Relaxed structures: PtSc on amorphous HfO2

The learned potential PET-MAD made the oxide and the electrode by melting and quenching. DFT then relaxed the atoms toward forces of 0.1 eV/Å.

A periodic stack of oxide and electrode (Hf42O84Pt31Sc30), relaxed in r2SCAN:
187
Lattice="10.5 0 0 0 10.5 0 0 0 26.0027" pbc="T T T"
O 9.189 10.305 0.005
O 0.547 3.07 0.188
O 8.026 3.425 0.24
Hf 2.401 1.77 0.378
Hf 6.055 2.912 0.523
Hf 5.125 10.272 0.519
O 1.391 5.762 0.613
O 3.759 6.221 0.777
O 0.735 8.359 0.773
O 3.813 8.704 0.896
O 9.297 5.584 0.976
Hf 5.625 6.89 0.951
O 6.677 8.812 1.025
O 4.416 1.635 1.173
O 1.428 0.449 1.546
Hf 9.672 3.567 1.49
Hf 10.1 9.955 1.774
Hf 2.841 4.688 1.94
O 6.853 5.829 2.011
Hf 0.088 6.774 2.036
O 4.834 3.972 2.053
O 9.103 8.172 2.208
O 9.9 1.75 2.435
O 2.495 2.667 2.443
O 6.723 2.482 2.476
O 5.312 10.282 2.619
O 0.569 4.495 2.673
O 8.194 10.467 2.815
O 2.014 7.633 2.896
Hf 3.586 9.002 3.019
O 5.295 7.667 3.054
Hf 4.681 1.824 3.233
Hf 7.236 8.783 3.155
Hf 6.447 4.493 3.43
O 8.465 3.896 3.547
O 3.122 0.381 3.679
Hf 1.319 1.397 3.68
O 3.054 5.326 3.8
O 0.305 10.038 3.771
Hf 8.305 1.672 3.873
O 0.066 6.51 4.065
O 4.948 3.497 4.505
O 6.338 1.436 4.596
Hf 10.217 4.54 4.623
O 8.461 8.031 4.801
O 10.147 2.442 4.931
O 6.673 5.918 4.876
Hf 2.003 6.847 4.876
O 3.46 8.329 4.899
O 6.195 9.168 5.022
O 2.452 2.301 5.208
Hf 5.228 7.344 5.263
O 8.558 0.367 5.538
Hf 9.985 9.217 5.487
Hf 3.428 4.091 5.729
O 1.407 4.913 5.76
Hf 6.35 0.342 6.185
O 3.844 6.113 6.153
O 0.904 7.935 6.243
O 0.712 0.291 6.295
O 9.32 5.188 6.261
Hf 8.051 6.738 6.53
O 4.439 0.409 6.858
Hf 2.471 1.112 6.995
Sc 9.692 1.558 6.976
O 6.17 7.283 7.046
O 9.048 8.438 7.313
Pt 5.57 3.372 7.629
Sc 0.517 4.651 7.719
Sc 4.882 5.936 8.118
Pt 3.067 3.511 8.323
Pt 7.446 1.585 8.429
Sc 0.612 8.061 8.405
Pt 7.692 4.712 8.572
Sc 4.964 0.552 8.921
Sc 7.975 9.388 8.854
Pt 0.898 2.197 9.036
Pt 2.215 10.103 9.21
Pt 3.224 7.526 9.386
Pt 10.107 6.055 9.823
Pt 5.673 8.528 9.864
Sc 9.38 3.432 10.214
Sc 5.716 3.457 10.294
Sc 2.055 5.317 10.47
Pt 3.322 1.898 10.6
Pt 8.657 0.8 10.671
Sc 7.467 6.323 10.722
Pt 9.343 8.492 10.787
Pt 4.754 5.85 11.132
Sc 0.709 0.414 11.285
Pt 1.564 8.181 11.439
Sc 3.784 9.597 11.4
Sc 6.871 9.687 11.908
Pt 0.866 3.051 12.187
Pt 5.551 1.886 12.563
Sc 3.574 3.749 12.667
Pt 9.107 4.66 12.684
Sc 10.267 7.086 12.916
Sc 8.29 1.979 13.039
Pt 2.764 1.079 13.114
Pt 7.611 7.291 13.238
Pt 9.389 9.928 13.167
Pt 2.488 6.265 13.278
Sc 6.538 4.42 13.493
Sc 4.974 7.181 13.776
Pt 4.911 9.955 13.757
Sc 2.14 8.982 14.076
Sc 0.5 1.256 14.378
Sc 0.913 4.483 14.556
Sc 7.303 9.407 15.024
Pt 4.334 4.535 15.094
Pt 6.65 1.518 15.188
Sc 3.884 1.787 15.403
Pt 8.916 3.482 15.517
Sc 8.51 6.184 15.466
Pt 10.337 9.451 15.669
Pt 0.619 6.816 15.929
Pt 4.095 8.92 16.065
Sc 3.177 6.48 16.422
Pt 6.041 6.606 16.496
Pt 0.918 2.269 16.725
Sc 6.475 3.818 16.716
Sc 8.945 1.079 16.828
Pt 8.345 8.389 17.108
Sc 1.915 10.167 17.212
Sc 0.006 4.686 17.58
Sc 5.834 8.962 17.986
O 6.696 4.077 18.713
Hf 7.496 6.086 18.861
O 2.223 0.352 19.12
O 9.505 5.631 19.133
Hf 0.951 1.979 19.405
O 6.877 7.932 19.54
O 1.358 4.004 19.614
O 5.136 10 19.708
O 9.662 1.478 19.988
O 4.253 2.599 20.255
Hf 6.015 3.617 20.536
Hf 3.618 0.536 20.563
O 6.481 5.593 20.674
Hf 0.5 5.826 20.663
Hf 6.473 9.118 21.054
O 8.573 9.57 21.128
O 2.593 5.828 21.192
O 1.975 1.842 21.259
O 7.748 3.062 21.348
Hf 2.746 3.758 21.393
Hf 8.582 1.076 21.599
O 6.549 0.691 21.691
O 9.235 6.21 21.723
O 0.847 7.602 21.688
O 4.857 7.875 21.664
O 2.75 9.498 21.677
O 0.475 4.327 21.972
O 4.799 4.28 22.154
Hf 2.877 7.519 22.41
Hf 9.508 8.228 22.407
Hf 9.015 4.291 22.535
Hf 6.037 6.399 22.485
O 4.15 0.864 22.641
O 7.289 7.96 22.61
O 0.128 10.108 23.027
O 9.409 2.274 23.102
O 2.554 3.778 23.422
O 7.332 5.057 23.45
Hf 2.469 0.047 23.468
O 8.001 0.152 23.689
Hf 5.899 0.85 23.721
O 4.445 6.346 23.727
Hf 4.367 4.367 24.231
O 1.889 6.359 24.178
O 2.633 8.701 24.176
O 9.257 8.019 24.334
Hf 9.901 0.812 24.386
O 5.503 2.724 24.406
O 9.718 4.785 24.398
O 1.331 1.291 24.639
O 5.741 9.511 24.556
Hf 1.209 4.596 24.786
Hf 7.697 9.001 25.104
O 3.617 0.515 25.2
Hf 7.955 5.334 25.42
O 6.945 7.073 25.358
O 5.842 4.856 25.743
O 6.573 1.011 25.834
O 3.041 3.752 25.846
Hf 2.341 7.528 25.883

A periodic stack of oxide and electrode (Hf42O84Pt31Sc30), relaxed in r2SCAN:
187
Lattice="10.5 0 0 0 10.5 0 0 0 25.5735" pbc="T T T"
O 7.495 9.886 0.135
O 4.789 9.957 0.061
O 9.688 0.971 0.169
Hf 1.398 0.663 0.283
Hf 0.945 4.469 0.268
O 3.11 4.607 0.285
Hf 8.002 4.372 0.543
O 9.768 8.558 0.649
Hf 4.515 6.123 0.777
O 5.601 1.862 1.219
Hf 1.093 7.583 1.193
O 9.868 3.558 1.283
O 8.231 6.168 1.349
Hf 7.81 8.111 1.32
Hf 3.728 3.012 1.399
O 5.774 7.705 1.407
O 3.172 7.555 1.454
O 2.804 0.022 1.929
O 1.838 3.139 2.012
O 1.097 5.679 1.972
Hf 9.372 1.756 2.099
Hf 4.325 9.203 2.082
O 0.541 0.699 2.191
O 7.631 3.333 2.32
O 4.715 4.857 2.352
O 0.631 8.317 3.1
Hf 6.102 1.775 3.226
O 8.267 8.575 3.204
O 5.61 10.226 3.243
O 7.981 0.882 3.286
O 4.236 2.611 3.366
Hf 1.108 4.21 3.588
Hf 1.611 10.152 3.631
O 9.9 2.841 3.8
O 3.369 8.881 3.911
O 10.058 5.425 4.034
Hf 8.348 4.287 4.122
Hf 4.593 4.474 4.374
Hf 9.71 7.434 4.368
O 6.484 3.443 4.522
O 2.676 5.179 4.455
O 10.451 0.174 4.699
O 7.819 6.175 4.718
Hf 7.646 9.905 4.79
O 2.813 0.72 4.906
O 5.995 0.995 5.279
O 1.347 3.04 5.326
Hf 4.388 9.994 5.416
O 4.851 6.163 5.519
O 6.133 8.769 5.555
O 0.798 7.246 5.681
Hf 10.16 1.792 5.77
O 8.751 8.491 5.797
Hf 2.809 6.792 5.899
O 8.672 3.389 5.965
O 4.461 3.302 6.123
O 8.285 0.752 6.345
Hf 6.736 6.901 6.302
Hf 2.76 2.15 6.542
Hf 6.761 2.512 6.497
O 3.411 8.584 6.495
O 6.687 4.726 6.811
O 1.018 1.196 7.108
O 3.973 0.558 7.22
Sc 0.085 7.131 7.626
Sc 4.823 4.581 7.814
Sc 8.555 4.638 7.779
Sc 8.518 10.083 8.255
Pt 2.551 5.993 8.363
Sc 3.069 8.737 8.508
Pt 8.076 7.26 8.677
Pt 0.377 4.565 8.925
Pt 5.257 7.067 8.893
Sc 4.448 1.094 9.138
Sc 0.877 1.248 9.091
Pt 8.935 2.237 9.084
Pt 2.807 3.321 9.091
Pt 6.373 2.929 9.306
Pt 0.382 9.054 9.325
Pt 6.191 9.508 9.483
Sc 6.79 5.484 10.381
Sc 10.484 6.682 10.838
Sc 3.5 6.662 10.951
Pt 8.603 8.756 11.036
Pt 2.616 9.358 11.032
Sc 7.498 0.978 11.126
Pt 2.432 1.592 11.216
Sc 9.684 3.544 11.204
Pt 1.869 4.375 11.522
Sc 4.664 3.2 11.611
Pt 4.868 0.336 11.733
Sc 6.226 8.433 12.03
Sc 0.168 10.238 12.049
Pt 8.48 5.962 12.507
Pt 7.24 3.392 12.563
Pt 5.609 5.74 12.7
Pt 1.385 7.749 12.9
Pt 0.976 2.432 13.263
Pt 8.09 10.117 13.486
Sc 3.144 5.379 13.637
Pt 4.087 7.853 13.586
Sc 2.983 10.462 13.665
Sc 0.193 5.086 13.766
Sc 5.96 1.263 13.95
Sc 9.031 2.009 14.147
Sc 9.396 7.985 14.067
Pt 6.729 7.721 14.667
Pt 0.417 0.046 14.785
Pt 5.034 3.871 14.883
Sc 7.513 4.988 15
Sc 2.41 2.928 15.383
Sc 1.841 7.946 15.49
Pt 4.241 9.265 15.865
Pt 9.876 3.727 16.05
Pt 4.514 1.408 16.12
Pt 1.794 5.383 16.055
Sc 4.755 6.521 16.083
Pt 7.237 2.329 16.209
Sc 7.683 9.894 16.253
Sc 2.157 0.156 16.801
Pt 10.256 8.798 16.906
Sc 10.036 6.076 17.323
Pt 7.614 7.293 17.269
Sc 5.277 3.653 17.638
O 4.466 5.646 18.296
Sc 8.426 2.971 18.425
O 1.541 0.987 18.543
Hf 2.339 5.491 18.676
O 4.359 2.495 19.099
O 0.409 6.061 19.177
Hf 5.89 6.819 19.174
O 1.79 3.69 19.339
O 6.731 3.846 19.317
Hf 0.497 9.886 19.326
O 8.978 9.578 19.428
O 9.469 4.023 19.779
O 7.92 1.663 19.948
Hf 2.615 1.927 20.017
Hf 9.253 7.503 19.968
O 5 8.226 20.229
Hf 5.908 2.104 20.384
O 7.251 6.343 20.578
O 0.533 8.346 20.614
O 2.476 10.24 20.573
O 2.568 5.67 20.749
O 6.164 0.143 20.935
Hf 0.661 4.448 21.036
Hf 8.315 0.04 21.106
Hf 8.043 4.475 21.141
O 10.396 0.318 21.167
Hf 4.384 9.733 21.403
O 4.136 1.581 21.465
O 9.624 5.997 21.506
O 8.076 8.518 21.521
O 1.769 2.703 21.732
O 6.54 3.266 21.887
O 9.53 3.379 22.242
Hf 1.187 9.578 22.285
O 5.189 5.974 22.426
O 2.802 8.15 22.483
Hf 3.077 6.077 22.624
Hf 6.78 7.358 22.57
O 1.143 5.369 22.9
O 7.595 5.413 23.047
O 5.377 8.87 23.028
O 3.048 0.013 23.185
O 8.358 0.543 23.201
O 3.715 4.115 23.207
Hf 3.084 2.19 23.348
O 10.425 8.316 23.303
Hf 5.741 4.228 23.485
Hf 9.804 6.315 23.56
O 0.429 0.312 23.825
O 5.161 2.143 23.924
Hf 9.568 2.269 23.912
O 8.097 7.697 24.148
Hf 3.657 8.878 24.371
O 3.863 6.88 24.53
Hf 9.251 9.591 24.508
O 1.008 2.707 24.59
O 9.528 4.563 24.702
O 7.691 2.601 24.913
Hf 6.234 0.952 25.153
O 0.691 6.419 25.166
O 6.035 4.909 25.401
O 1.871 9.204 25.412
O 3.076 1.752 25.451

A periodic stack of oxide and electrode (Hf42O84Pt31Sc30), relaxed in r2SCAN:
187
Lattice="10.5 0 0 0 10.5 0 0 0 25.3109" pbc="T T T"
Hf 5.665 1.744 0.082
Hf 8.391 9.443 0.251
O 1.922 0.161 0.398
Hf 5.724 6.735 0.565
O 9.877 8.092 0.627
O 4.493 0.22 0.838
O 7.225 0.674 1.018
O 2.373 2.795 1
O 1.926 5.394 1.02
O 1.855 7.968 1.22
O 6.881 8.451 1.203
O 10.271 2.22 1.342
O 7.244 5.521 1.359
O 9.773 4.969 1.456
O 4.356 8.135 1.537
O 5.201 2.8 1.75
O 4.671 5.667 1.96
Hf 0.854 3.793 2.08
O 9.293 10.056 2.079
Hf 2.858 0.869 2.181
Hf 8.623 1.441 2.466
Hf 3.038 6.794 2.499
Hf 5.902 9.853 2.462
Hf 0.133 8.492 2.638
O 1.46 10.095 2.89
Hf 8.289 5.389 3.161
O 8.406 3.352 3.311
Hf 4.957 4.093 3.272
O 9.027 7.273 3.402
O 4.147 10.387 3.378
O 6.924 0.901 3.453
O 1.951 1.973 3.574
O 1.296 6.988 3.601
O 3.045 4.883 3.741
O 0.455 3.913 3.959
O 6.381 5.237 4.196
O 3.745 7.572 4.21
O 6.309 9.088 4.193
O 9.402 1.173 4.334
O 10.344 9.145 4.597
Hf 0.862 0.383 4.696
O 4.302 2.853 4.739
Hf 2.283 3.395 5.101
O 9.003 5.302 5.078
Hf 7.461 0.256 5.291
Hf 9.421 3.228 5.305
Hf 4.401 9.207 5.321
Hf 2.389 6.594 5.472
Hf 9.341 7.484 5.498
O 2.442 10.14 5.648
O 0.683 2.186 5.911
O 5.58 0.374 5.963
O 7.843 2.161 6.127
O 1.492 4.901 6.181
Hf 6.07 5.852 6.249
O 8.272 9.136 6.184
O 0.683 7.354 6.323
O 5.509 7.809 6.335
O 4.026 5.775 6.663
Hf 4.799 2.046 6.76
O 5.732 3.835 6.837
O 2.981 2.879 7.02
Sc 1.691 9.024 7.281
Sc 0.447 5.631 7.79
Pt 8.277 5.975 7.764
Sc 1.25 2.088 8.005
Sc 7.406 3.171 7.97
Sc 4.198 7.604 7.993
Sc 7.944 8.719 8.182
Sc 3.898 4.481 8.383
Pt 3.711 10.241 8.585
Pt 10.446 10.36 8.799
Pt 9.778 3.614 9.093
Pt 5.393 1.845 9.334
Pt 6.265 7.067 9.406
Pt 10.234 7.743 9.378
Pt 7.912 0.577 9.551
Pt 2.278 6.465 9.595
Pt 6.051 4.463 10.048
Pt 2.781 1.704 10.282
Sc 5.638 9.692 10.373
Sc 8.536 5.809 10.505
Sc 2.083 9.31 10.541
Sc 1.338 4.248 10.723
Sc 10.478 1.528 10.852
Sc 4.407 6.459 11.276
Sc 7.399 2.405 11.351
Sc 9.057 9.105 11.359
Sc 4.383 3.193 11.771
Pt 0.458 6.58 11.835
Pt 6.857 7.618 12.079
Pt 9.52 3.952 12.193
Pt 4.25 8.774 12.449
Pt 6.408 4.818 12.824
Pt 1.037 10.473 12.77
Pt 1.849 2.612 12.857
Pt 8.985 1.026 13.156
Sc 3.532 0.678 13.403
Pt 6.014 1.728 13.586
Sc 1.922 7.998 13.585
Sc 8.712 6.477 13.764
Sc 1.05 4.864 13.882
Pt 9.805 8.814 13.88
Sc 7.037 9.656 13.992
Sc 8.069 3.334 14.387
Sc 5.458 6.935 14.406
Sc 4.742 3.783 14.961
Pt 3.139 5.928 15.13
Pt 4.279 9.297 15.178
Sc 0.116 1.618 15.417
Pt 1.566 9.8 15.763
Pt 7.117 5.436 15.868
Pt 0.651 7.156 15.878
Pt 7.758 1.106 15.992
Pt 9.888 4.55 15.97
Pt 2.79 1.865 16.071
Pt 6.701 8.458 16.324
Pt 9.336 9.476 16.346
Sc 5.22 0.727 16.598
Sc 1.904 4.319 16.823
Sc 3.147 7.865 16.928
Sc 8.844 6.846 17.374
Sc 7.879 3.276 17.453
Hf 0.582 9.368 18.292
O 4.658 0.797 18.723
Hf 2.695 1.805 18.72
O 10.423 7.387 18.706
O 2.746 8.867 18.698
O 2.338 3.781 18.757
O 0.909 0.919 19.057
O 9.193 3.186 19.108
O 6.587 3.536 19.234
O 6.051 8.584 19.312
O 7.954 5.989 19.383
O 7.602 0.985 19.488
O 9.472 9.847 19.491
O 4.34 5.922 19.769
Hf 4.256 9.513 19.839
Hf 9.595 1.383 19.964
Hf 6.125 6.67 19.983
Hf 5.889 1.878 20.116
O 4 2.645 20.503
Hf 8.069 4.171 20.521
Hf 3.056 4.593 20.491
Hf 7.73 9.555 20.456
Hf 10.473 6.949 20.571
O 2.968 0.334 20.899
O 1.102 8.462 20.974
O 1.343 5.503 21.064
O 5.82 0.018 21.155
O 1.606 2.962 21.301
O 8.959 8.022 21.342
O 9.392 2.775 21.596
O 6.624 5.439 21.649
O 4.006 8.541 21.59
O 8.604 0.382 21.747
O 9.352 5.415 21.717
O 6.527 7.963 21.666
O 6.748 2.84 21.858
Hf 2.953 1.868 22.342
Hf 2.233 9.337 22.279
O 3.789 4.384 22.4
Hf 0.404 4.104 22.46
Hf 7.994 6.914 22.75
O 1.355 0.574 22.978
Hf 5.623 9.359 22.977
Hf 8.209 1.754 23.163
Hf 5.66 4.317 23.204
O 3.803 10.26 23.534
O 6.537 0.605 23.776
O 1.709 2.852 23.776
O 1.432 5.318 23.843
O 7.63 8.575 23.861
O 4.369 2.599 24.005
O 1.88 8.178 23.973
O 9.602 3.295 24.065
O 6.921 5.785 24.155
O 9.456 6.222 24.204
O 4.912 8.064 24.392
O 9.355 0.562 24.495
O 7.024 3.193 24.568
O 4.594 5.247 24.741
Hf 0.666 1.417 24.835
Hf 2.889 4.207 24.815
Hf 0.799 6.844 25.087
Hf 8.476 4.738 25.171
Hf 3.326 9.101 25.297
